Relaxed structures from a DFT study of tBuOH adsorbed on bare Co(0001)

They can include metastable forms and reference structures, such as a clean host or a free molecule. Learned potentials proposed many of the starting structures, and made any amorphous part.

A slab (C4Co64H10O, net moment 115.3 μB), relaxed in r2SCAN+rVV10 with the first 32 atoms held:
79
Lattice="9.8533 0 0 -4.9267 8.5332 0 0 0 27" pbc="T T F"
Co 0 1.422 5
Co 2.463 1.422 5
Co 4.927 1.422 5
Co 7.39 1.422 5
Co -1.232 3.555 5
Co 1.232 3.555 5
Co 3.695 3.555 5
Co 6.158 3.555 5
Co -2.463 5.689 5
Co 0 5.689 5
Co 2.463 5.689 5
Co 4.927 5.689 5
Co -3.695 7.822 5
Co -1.232 7.822 5
Co 1.232 7.822 5
Co 3.695 7.822 5
Co 1.232 0.711 7.001
Co 3.695 0.711 7.001
Co 6.158 0.711 7.001
Co 8.622 0.711 7.001
Co 0 2.844 7.001
Co 2.463 2.844 7.001
Co 4.927 2.844 7.001
Co 7.39 2.844 7.001
Co -1.232 4.978 7.001
Co 1.232 4.978 7.001
Co 3.695 4.978 7.001
Co 6.158 4.978 7.001
Co -2.463 7.111 7.001
Co 0 7.111 7.001
Co 2.463 7.111 7.001
Co 4.927 7.111 7.001
Co 2.428 1.444 9.048
Co -3.738 7.841 9.048
Co 4.886 1.444 9.064
Co 7.345 1.442 9.054
Co -0.042 1.468 9.089
Co -1.256 3.571 9.09
Co 1.176 3.571 9.088
Co 3.654 3.58 9.054
Co 6.119 3.579 9.053
Co -2.504 5.71 9.054
Co -0.041 5.715 9.057
Co 2.425 5.711 9.052
Co 4.886 5.711 9.067
Co -1.272 7.847 9.063
Co 1.192 7.845 9.06
Co 3.658 7.846 9.055
Co 1.213 0.707 10.954
Co 3.662 0.729 10.995
Co 6.122 0.728 10.989
Co 8.584 0.715 10.978
Co 2.445 2.858 10.97
Co 4.892 2.863 10.987
Co 7.34 2.859 10.971
Co -1.273 5.011 10.98
Co 1.208 5.009 10.975
Co 3.661 4.996 10.988
Co 6.122 4.997 10.985
Co -2.498 7.131 10.985
Co -0.032 7.136 10.988
Co 2.431 7.13 10.985
Co 4.894 7.131 10.994
Co -0.033 2.867 11.147
O -0.019 2.608 13.269
H 0.682 1.949 13.385
H -1.138 5.039 13.419
H 1.334 4.943 13.549
H -2.138 3.783 14.18
C -1.233 4.383 14.293
C -0.012 3.5 14.438
C 1.272 4.311 14.442
H 2.151 3.661 14.458
H -1.337 5.023 15.171
H 1.308 4.963 15.317
H -1.023 2.001 15.616
H 0.748 1.937 15.728
C -0.115 2.605 15.663
H -0.14 3.208 16.572

A slab (C4Co64H10O, net moment 115.4 μB), relaxed in r2SCAN+rVV10 with the first 32 atoms held:
79
Lattice="9.8533 0 0 -4.9267 8.5332 0 0 0 27" pbc="T T F"
Co 0 1.422 5
Co 2.463 1.422 5
Co 4.927 1.422 5
Co 7.39 1.422 5
Co -1.232 3.555 5
Co 1.232 3.555 5
Co 3.695 3.555 5
Co 6.158 3.555 5
Co -2.463 5.689 5
Co 0 5.689 5
Co 2.463 5.689 5
Co 4.927 5.689 5
Co -3.695 7.822 5
Co -1.232 7.822 5
Co 1.232 7.822 5
Co 3.695 7.822 5
Co 1.232 0.711 7.001
Co 3.695 0.711 7.001
Co 6.158 0.711 7.001
Co 8.622 0.711 7.001
Co 0 2.844 7.001
Co 2.463 2.844 7.001
Co 4.927 2.844 7.001
Co 7.39 2.844 7.001
Co -1.232 4.978 7.001
Co 1.232 4.978 7.001
Co 3.695 4.978 7.001
Co 6.158 4.978 7.001
Co -2.463 7.111 7.001
Co 0 7.111 7.001
Co 2.463 7.111 7.001
Co 4.927 7.111 7.001
Co -1.268 7.844 9.048
Co -0.025 1.437 9.087
Co 2.404 1.437 9.095
Co 4.887 1.449 9.052
Co 7.35 1.448 9.05
Co -1.271 3.578 9.055
Co 1.191 3.584 9.057
Co 3.656 3.576 9.054
Co 6.118 3.58 9.067
Co -2.506 5.709 9.051
Co -0.041 5.714 9.063
Co 2.423 5.712 9.06
Co 4.889 5.712 9.053
Co 1.19 7.845 9.063
Co 3.65 7.842 9.053
Co -3.738 7.864 9.085
Co 3.688 0.728 10.964
Co 6.129 0.73 10.986
Co 8.576 0.727 10.97
Co -0.041 2.876 10.979
Co 2.441 2.88 10.978
Co 4.896 2.865 10.991
Co 7.355 2.864 10.985
Co -1.267 4.998 10.987
Co 1.198 5.003 10.988
Co 3.663 4.999 10.986
Co 6.124 5.001 10.994
Co -2.485 7.111 10.959
Co -0.034 7.129 10.995
Co 2.427 7.129 10.987
Co 4.891 7.12 10.976
Co 1.198 0.73 11.151
O 1.585 0.752 13.25
H -2.746 8.528 13.363
H -0.593 2.242 13.472
H 4.041 8.291 13.629
H 0.802 3.029 14.237
C 0.071 2.225 14.343
C 0.76 0.882 14.461
H 5.207 7.303 14.521
C 4.693 8.268 14.507
H -0.538 2.412 15.23
H 4.068 8.339 15.4
C 1.718 0.849 15.642
H 2.452 1.651 15.559
H -2.681 8.425 15.686
H 1.168 0.97 16.577

A slab (C4Co64H10O, net moment 115.3 μB), relaxed in r2SCAN+rVV10 with the first 32 atoms held:
79
Lattice="9.8533 0 0 -4.9267 8.5332 0 0 0 27" pbc="T T F"
Co 0 1.422 5
Co 2.463 1.422 5
Co 4.927 1.422 5
Co 7.39 1.422 5
Co -1.232 3.555 5
Co 1.232 3.555 5
Co 3.695 3.555 5
Co 6.158 3.555 5
Co -2.463 5.689 5
Co 0 5.689 5
Co 2.463 5.689 5
Co 4.927 5.689 5
Co -3.695 7.822 5
Co -1.232 7.822 5
Co 1.232 7.822 5
Co 3.695 7.822 5
Co 1.232 0.711 7.001
Co 3.695 0.711 7.001
Co 6.158 0.711 7.001
Co 8.622 0.711 7.001
Co 0 2.844 7.001
Co 2.463 2.844 7.001
Co 4.927 2.844 7.001
Co 7.39 2.844 7.001
Co -1.232 4.978 7.001
Co 1.232 4.978 7.001
Co 3.695 4.978 7.001
Co 6.158 4.978 7.001
Co -2.463 7.111 7.001
Co 0 7.111 7.001
Co 2.463 7.111 7.001
Co 4.927 7.111 7.001
Co 1.189 3.585 9.049
Co 3.66 3.579 9.048
Co -0.022 1.435 9.091
Co 2.405 1.434 9.085
Co 4.885 1.449 9.054
Co 7.351 1.448 9.054
Co -1.272 3.577 9.056
Co 6.119 3.579 9.068
Co -2.506 5.712 9.053
Co -0.04 5.713 9.062
Co 2.422 5.711 9.061
Co 4.889 5.712 9.055
Co -1.268 7.843 9.054
Co 1.191 7.846 9.06
Co 3.652 7.842 9.056
Co -3.736 7.862 9.092
Co 3.676 0.737 10.971
Co 6.123 0.732 10.987
Co 8.569 0.732 10.971
Co -0.037 2.879 10.976
Co 2.444 2.887 10.955
Co 4.89 2.864 10.996
Co 7.355 2.865 10.991
Co -1.265 4.998 10.985
Co 1.2 4.998 10.992
Co 3.661 4.995 10.986
Co 6.126 4.996 10.988
Co -2.486 7.121 10.975
Co -0.031 7.131 10.987
Co 2.423 7.128 10.985
Co 4.882 7.117 10.98
Co 1.2 0.726 11.149
O 1.165 0.996 13.27
H 1.828 1.691 13.394
H 5.05 7.069 13.422
H -2.334 7.243 13.565
H 4.008 8.289 14.184
C 4.932 7.721 14.297
C 1.197 0.11 14.443
H 3.364 0.02 14.473
C -2.42 7.874 14.455
H 4.85 7.076 15.174
H -2.367 7.228 15.334
H 0.133 1.581 15.61
C 1.059 1.007 15.664
H 1.9 1.702 15.73
H 1.049 0.407 16.575

A slab (C4Co64H10O, net moment 103.7 μB), relaxed in rev-vdW-DF2 with the first 32 atoms held:
79
Lattice="9.8918 0 0 -4.9459 8.5665 0 0 0 27.1053" pbc="T T F"
Co 0 1.428 5.019
Co 2.473 1.428 5.019
Co 4.946 1.428 5.019
Co 7.419 1.428 5.019
Co -1.237 3.569 5.019
Co 1.237 3.569 5.019
Co 3.709 3.569 5.019
Co 6.182 3.569 5.019
Co -2.473 5.711 5.019
Co 0 5.711 5.019
Co 2.473 5.711 5.019
Co 4.946 5.711 5.019
Co -3.709 7.853 5.019
Co -1.237 7.853 5.019
Co 1.237 7.853 5.019
Co 3.709 7.853 5.019
Co 1.237 0.714 7.028
Co 3.709 0.714 7.028
Co 6.182 0.714 7.028
Co 8.656 0.714 7.028
Co 0 2.855 7.028
Co 2.473 2.855 7.028
Co 4.946 2.855 7.028
Co 7.419 2.855 7.028
Co -1.237 4.997 7.028
Co 1.237 4.997 7.028
Co 3.709 4.997 7.028
Co 6.182 4.997 7.028
Co -2.473 7.139 7.028
Co 0 7.139 7.028
Co 2.473 7.139 7.028
Co 4.946 7.139 7.028
Co 0.01 1.44 9.087
Co 2.487 1.422 9.059
Co 4.956 1.421 9.069
Co 7.427 1.42 9.064
Co -1.213 3.555 9.088
Co 1.232 3.555 9.086
Co 3.72 3.565 9.064
Co 6.193 3.565 9.065
Co -2.464 5.702 9.065
Co 0.009 5.706 9.066
Co 2.484 5.704 9.064
Co 4.955 5.705 9.07
Co -3.702 7.842 9.06
Co -1.227 7.847 9.069
Co 1.247 7.846 9.068
Co 3.721 7.847 9.067
Co 1.26 0.684 10.983
Co 3.717 0.708 11.021
Co 6.186 0.707 11.015
Co 8.658 0.694 11.003
Co 2.498 2.844 10.997
Co 7.405 2.848 10.998
Co 4.951 2.851 11.015
Co -1.239 5.01 11.002
Co 1.253 5.007 11
Co 3.718 4.992 11.011
Co 6.185 4.994 11.012
Co -2.468 7.136 11.014
Co 0.007 7.139 11.013
Co 2.481 7.135 11.013
Co 4.954 7.133 11.016
Co 0.006 2.862 11.131
O 0.018 2.572 13.266
H 0.739 1.914 13.356
H -1.179 4.959 13.48
H 1.325 4.94 13.584
H 7.761 3.671 14.273
C -1.23 4.296 14.362
C 0.021 3.44 14.465
H 2.191 3.658 14.473
C 1.287 4.288 14.474
H -1.323 4.934 15.252
H 1.313 4.931 15.367
H -0.939 1.873 15.62
H 0.847 1.854 15.707
C -0.041 2.505 15.671
H -0.07 3.087 16.604

A slab (C4Co64H10O, net moment 105.8 μB), relaxed in vdW-DF2 with the first 32 atoms held:
79
Lattice="10.2031 0 0 -5.1016 8.8362 0 0 0 27.9585" pbc="T T F"
Co 0 1.472 5.178
Co 2.55 1.472 5.178
Co 5.102 1.472 5.178
Co 7.652 1.472 5.178
Co -1.276 3.681 5.178
Co 1.276 3.681 5.178
Co 3.826 3.681 5.178
Co 6.377 3.681 5.178
Co -2.55 5.891 5.178
Co 0 5.891 5.178
Co 2.55 5.891 5.178
Co 5.102 5.891 5.178
Co -3.826 8.1 5.178
Co -1.276 8.1 5.178
Co 1.276 8.1 5.178
Co 3.826 8.1 5.178
Co 1.276 0.736 7.249
Co 3.826 0.736 7.249
Co 6.377 0.736 7.249
Co 8.928 0.736 7.249
Co 0 2.945 7.249
Co 2.55 2.945 7.249
Co 5.102 2.945 7.249
Co 7.652 2.945 7.249
Co -1.276 5.155 7.249
Co 1.276 5.155 7.249
Co 3.826 5.155 7.249
Co 6.377 5.155 7.249
Co -2.55 7.363 7.249
Co 0 7.363 7.249
Co 2.55 7.363 7.249
Co 5.102 7.363 7.249
Co 2.567 1.465 9.348
Co -3.816 8.087 9.348
Co 0.012 1.484 9.38
Co 5.114 1.464 9.359
Co 7.663 1.463 9.352
Co -1.248 3.665 9.381
Co 1.272 3.664 9.379
Co 3.839 3.675 9.353
Co 6.389 3.675 9.353
Co -2.54 5.881 9.352
Co 0.012 5.884 9.353
Co 2.565 5.882 9.352
Co 5.113 5.882 9.361
Co -1.263 8.092 9.358
Co 1.288 8.091 9.358
Co 3.841 8.092 9.355
Co 1.303 0.703 11.33
Co 8.931 0.712 11.347
Co 2.58 2.933 11.342
Co 7.639 2.937 11.343
Co -1.275 5.167 11.344
Co 1.294 5.164 11.343
Co 3.837 0.728 11.365
Co 6.383 0.727 11.36
Co 5.109 2.939 11.361
Co 3.836 5.147 11.359
Co 6.384 5.148 11.359
Co -2.542 7.356 11.36
Co 0.01 7.361 11.36
Co 2.561 7.356 11.359
Co 5.113 7.355 11.362
Co 0.008 2.949 11.483
O 0.026 2.619 13.783
H 0.741 1.961 13.862
H -1.215 4.98 14.111
H 1.322 4.976 14.263
H 8.05 3.659 14.828
C -0.002 3.433 15.048
C -1.27 4.288 14.955
H 2.167 3.673 15.114
C 1.268 4.296 15.117
H -1.386 4.878 15.868
H 1.27 4.894 16.032
H -0.964 1.805 16.122
H 0.807 1.795 16.241
C -0.079 2.437 16.217
H -0.131 2.972 17.169

The free adsorbate (C4H10O), relaxed in rev-vdW-DF2:
15
C4H10O
C -0.406 1.468 0
C -0.149 -0.024 -0.184
C -0.567 -0.808 1.062
C 1.319 -0.288 -0.527
O -0.985 -0.409 -1.301
H 0.188 1.862 0.835
H -1.47 1.647 0.208
H -0.135 2.015 -0.914
H -1.63 -0.637 1.279
H -0.413 -1.889 0.912
H 0.024 -0.504 1.939
H 1.492 -1.363 -0.693
H 1.598 0.253 -1.442
H 1.982 0.036 0.289
H -0.848 -1.358 -1.463

The free adsorbate (C4H10O), relaxed in vdW-DF2:
15
C4H10O
C -0.41 1.479 -0.001
C -0.144 -0.023 -0.178
C -0.57 -0.815 1.074
C 1.332 -0.291 -0.529
O -0.995 -0.416 -1.315
H 0.179 1.876 0.829
H -1.467 1.656 0.205
H -0.141 2.021 -0.91
H -1.625 -0.642 1.291
H -0.421 -1.888 0.921
H 0.02 -0.515 1.945
H 1.502 -1.358 -0.699
H 1.611 0.25 -1.435
H 1.991 0.028 0.283
H -0.86 -1.363 -1.48
